Relaxed structures: Mg2Rh5B4

The amount of N in Mg2Rh5B4 was varied, by putting it in place of one B atom in cells of 33 and 11 atoms. In each cell the atoms and the lattice relaxed.

Mg2Rh5B4 (Fmmm), relaxed in PBEsol:
{"group": "Fmmm", "cell": {"a": 5.373, "b": 9.346, "c": 11.095}, "sites": [["B", "16m", 0, 0.1546, 0.1339], ["Mg", "8i", 0, 0, 0.3636], ["Rh", "4a", 0, 0, 0], ["Rh", "8e", 0.25, 0.25, 0], ["Rh", "8f", 0.25, 0.25, 0.25]]}

Mg2Rh5B4 (Fmmm), relaxed in r2SCAN+SOC:
{"group": "Fmmm", "cell": {"a": 5.39, "b": 9.396, "c": 11.131}, "sites": [["B", "16m", 0, 0.155, 0.134], ["Mg", "8i", 0, 0, 0.3639], ["Rh", "4a", 0, 0, 0], ["Rh", "8e", 0.25, 0.25, 0], ["Rh", "8f", 0.25, 0.25, 0.25]]}

Mg2Rh5B4 (Fmmm), relaxed in HSE06:
{"group": "Fmmm", "cell": {"a": 5.389, "b": 9.356, "c": 11.071}, "sites": [["B", "16m", 0, 0.1572, 0.1328], ["Mg", "8i", 0, 0, 0.3634], ["Rh", "4a", 0, 0, 0], ["Rh", "8e", 0.25, 0.25, 0], ["Rh", "8f", 0.25, 0.25, 0.25]]}

N substituting for B in Mg2Rh5B4 (Fmmm), 8.33% N, relaxed in r2SCAN:
33
Lattice="0 4.7077 -5.5674 0 4.6826 5.5461 8.0711 -4.6951 0.0106" pbc="T T T"
Rh 6.704 2.337 -2.783
Rh 1.368 2.38 -2.812
Rh 4.013 2.38 -2.812
B 5.391 -1.461 -1.49
Mg 2.69 -0.074 -1.486
B 0.032 1.44 -1.522
B 5.348 1.44 -1.522
B 8.061 3.234 -1.501
Mg 0.069 4.692 -1.484
Mg 5.312 4.692 -1.484
B 2.69 6.1 -1.524
B 2.69 3.333 -1.446
Rh 6.703 -2.369 0.002
Rh 0.036 0.003 -0.028
Rh 5.344 0.003 -0.028
Rh 6.749 2.326 -0.009
Rh 1.325 2.389 -0.018
Rh 4.056 2.389 -0.018
Rh 1.366 7.041 -0.016
Rh 4.015 7.041 -0.016
Rh 2.69 4.734 0.096
N 2.69 6.256 1.444
B 8.051 -3.277 1.497
B 5.409 -1.407 1.5
Mg 7.837 -0.07 1.539
Mg 2.69 0.122 1.476
B 5.401 1.419 1.486
B 2.69 3.156 1.453
B 8.043 3.288 1.489
Mg 5.615 4.625 1.528
Rh 1.335 2.319 2.773
Rh 4.045 2.319 2.773
Rh 6.748 2.324 2.774

N substituting for B in Mg2Rh5B4 (Fmmm), 8.33% N, relaxed in PBEsol:
33
Lattice="0 4.6826 -5.5476 0 4.654 5.5234 8.042 -4.6683 0.0121" pbc="T T T"
Rh 6.68 2.326 -2.78
Rh 1.365 2.385 -2.801
Rh 3.996 2.385 -2.801
B 5.369 -1.455 -1.491
Mg 2.681 -0.061 -1.499
B 0.034 1.441 -1.52
B 5.327 1.441 -1.52
B 8.035 3.214 -1.503
Mg 0.023 4.665 -1.49
Mg 5.338 4.665 -1.49
B 2.681 6.019 -1.511
B 2.681 3.342 -1.434
Rh 6.681 -2.354 0.001
Rh 5.324 0.003 -0.044
Rh 6.723 2.314 -0.011
Rh 1.321 2.377 -0.019
Rh 4.04 2.377 -0.019
Rh 1.359 6.999 -0.011
Rh 4.002 6.999 -0.011
Rh 2.681 4.71 0.146
N 2.681 6.241 1.434
B 8.022 -3.272 1.489
B 5.393 -1.382 1.491
Mg 7.858 -0.067 1.536
Mg 2.681 0.101 1.472
B 5.381 1.396 1.477
B 2.681 3.124 1.463
B 8.011 3.286 1.479
Mg 5.545 4.601 1.524
Rh 1.332 2.28 2.77
Rh 4.029 2.28 2.77
Rh 6.723 2.312 2.755
Rh 0.037 4.657 5.479

N substituting for B in Mg2Rh5B4 (Fmmm), 8.33% N, relaxed in r2SCAN+SOC:
33
Lattice="0 4.7092 -5.5674 0 4.6838 5.5458 8.07 -4.6965 0.0108" pbc="T T T"
Rh 6.703 2.337 -2.784
Rh 1.368 2.383 -2.812
Rh 4.012 2.383 -2.812
B 5.39 -1.46 -1.491
Mg 2.69 -0.074 -1.487
B 0.032 1.44 -1.523
B 5.348 1.44 -1.523
B 8.06 3.236 -1.502
Mg 0.067 4.694 -1.484
Mg 5.313 4.694 -1.484
B 2.69 6.101 -1.523
B 2.69 3.335 -1.445
Rh 6.702 -2.37 0.002
Rh 5.344 0.003 -0.029
Rh 6.748 2.326 -0.009
Rh 1.324 2.389 -0.018
Rh 4.056 2.389 -0.018
Rh 1.365 7.043 -0.016
Rh 4.015 7.043 -0.016
Rh 2.69 4.735 0.099
N 2.69 6.259 1.443
B 8.05 -3.28 1.497
B 5.409 -1.406 1.5
Mg 7.835 -0.071 1.539
Mg 2.69 0.123 1.477
B 5.4 1.417 1.486
B 2.69 3.156 1.454
B 8.041 3.291 1.489
Mg 5.615 4.626 1.529
Rh 1.335 2.318 2.773
Rh 4.045 2.318 2.773
Rh 6.747 2.325 2.773
Rh 0.036 4.686 5.516

N substituting for B in Mg2Rh5B4 (Fmmm), 8.33% N, relaxed in HSE06:
33
Lattice="0 4.6831 -5.5426 0 4.6564 5.52 8.0597 -4.6698 0.0113" pbc="T T T"
Rh 6.695 2.326 -2.773
Rh 1.369 2.373 -2.801
Rh 4.005 2.373 -2.801
B 5.379 -1.475 -1.473
Mg 2.687 -0.066 -1.496
B 0.03 1.456 -1.505
B 5.343 1.456 -1.505
B 8.054 3.195 -1.484
Mg 0.037 4.663 -1.483
Mg 5.337 4.663 -1.483
B 2.687 6.071 -1.504
B 2.687 3.31 -1.419
Rh 6.695 -2.355 0.002
Rh 5.338 0.002 -0.035
Rh 6.738 2.315 -0.009
Rh 1.325 2.374 -0.018
Rh 4.048 2.374 -0.018
Rh 1.367 6.997 -0.013
Rh 4.007 6.997 -0.013
Rh 2.687 4.713 0.119
B 2.687 3.122 1.443
N 2.687 6.255 1.426
B 8.039 -3.247 1.476
B 5.405 -1.41 1.479
Mg 7.852 -0.069 1.536
Mg 2.687 0.117 1.463
B 5.394 1.423 1.465
B 8.028 3.259 1.468
Mg 5.581 4.601 1.525
Rh 1.334 2.294 2.762
Rh 4.039 2.294 2.762
Rh 6.738 2.313 2.758
Rh 0.035 4.658 5.485

N substituting for B in Mg2Rh5B4 (Fmmm), 25% N, relaxed in r2SCAN:
11
Lattice="5.356 0 0 2.678 -4.7475 0.0441 2.678 0.0521 -5.5145" pbc="T T T"
Rh 5.356 -4.685 -5.405
N 5.356 -3.143 -4.085
B 8.034 -1.416 -4.024
Mg 5.356 0.003 -3.94
Rh 4.025 -2.351 -2.761
Rh 6.687 -2.351 -2.761
B 2.678 -3.332 -1.522
B 5.356 -1.371 -1.449
Mg 2.678 -0.082 -1.412
Rh 1.353 -2.375 0.003
Rh 4.003 -2.375 0.003

N substituting for B in Mg2Rh5B4 (Fmmm), 25% N, relaxed in PBEsol:
11
Lattice="5.3367 0 0 2.6684 -4.7125 0.0538 2.6684 0.0631 -5.4918" pbc="T T T"
Rh 5.337 -4.629 -5.337
N 5.337 -3.083 -4.076
B 8.005 -1.402 -3.996
Mg 5.337 0 -3.932
Rh 4.012 -2.341 -2.738
Rh 6.662 -2.341 -2.738
B 2.668 -3.348 -1.51
B 5.337 -1.336 -1.445
Mg 2.668 -0.058 -1.429
Rh 1.345 -2.354 0.005
Rh 3.991 -2.354 0.005

N substituting for B in Mg2Rh5B4 (Fmmm), 25% N, relaxed in r2SCAN+SOC:
11
Lattice="5.356 0 0 2.678 -4.7487 0.0447 2.678 0.0528 -5.5137" pbc="T T T"
Rh 5.356 -4.685 -5.404
N 5.356 -3.144 -4.084
B 8.034 -1.414 -4.023
Mg 5.356 0.003 -3.939
Rh 4.025 -2.352 -2.76
Rh 6.687 -2.352 -2.76
B 2.678 -3.333 -1.521
B 5.356 -1.372 -1.449
Mg 2.678 -0.082 -1.413
Rh 1.352 -2.375 0.004
Rh 4.004 -2.375 0.004

N substituting for B in Mg2Rh5B4 (Fmmm), 25% N, relaxed in HSE06:
11
Lattice="5.3464 0 0 2.6732 -4.7259 0.0506 2.6732 0.0597 -5.4743" pbc="T T T"
Rh 5.346 -4.648 -5.336
N 5.346 -3.093 -4.066
B 8.02 -1.414 -3.998
Mg 5.346 0.002 -3.91
Rh 4.02 -2.344 -2.737
Rh 6.673 -2.344 -2.737
B 2.673 -3.318 -1.504
B 5.346 -1.371 -1.421
Mg 2.673 -0.069 -1.424
Rh 1.353 -2.366 0.008
Rh 3.993 -2.366 0.008
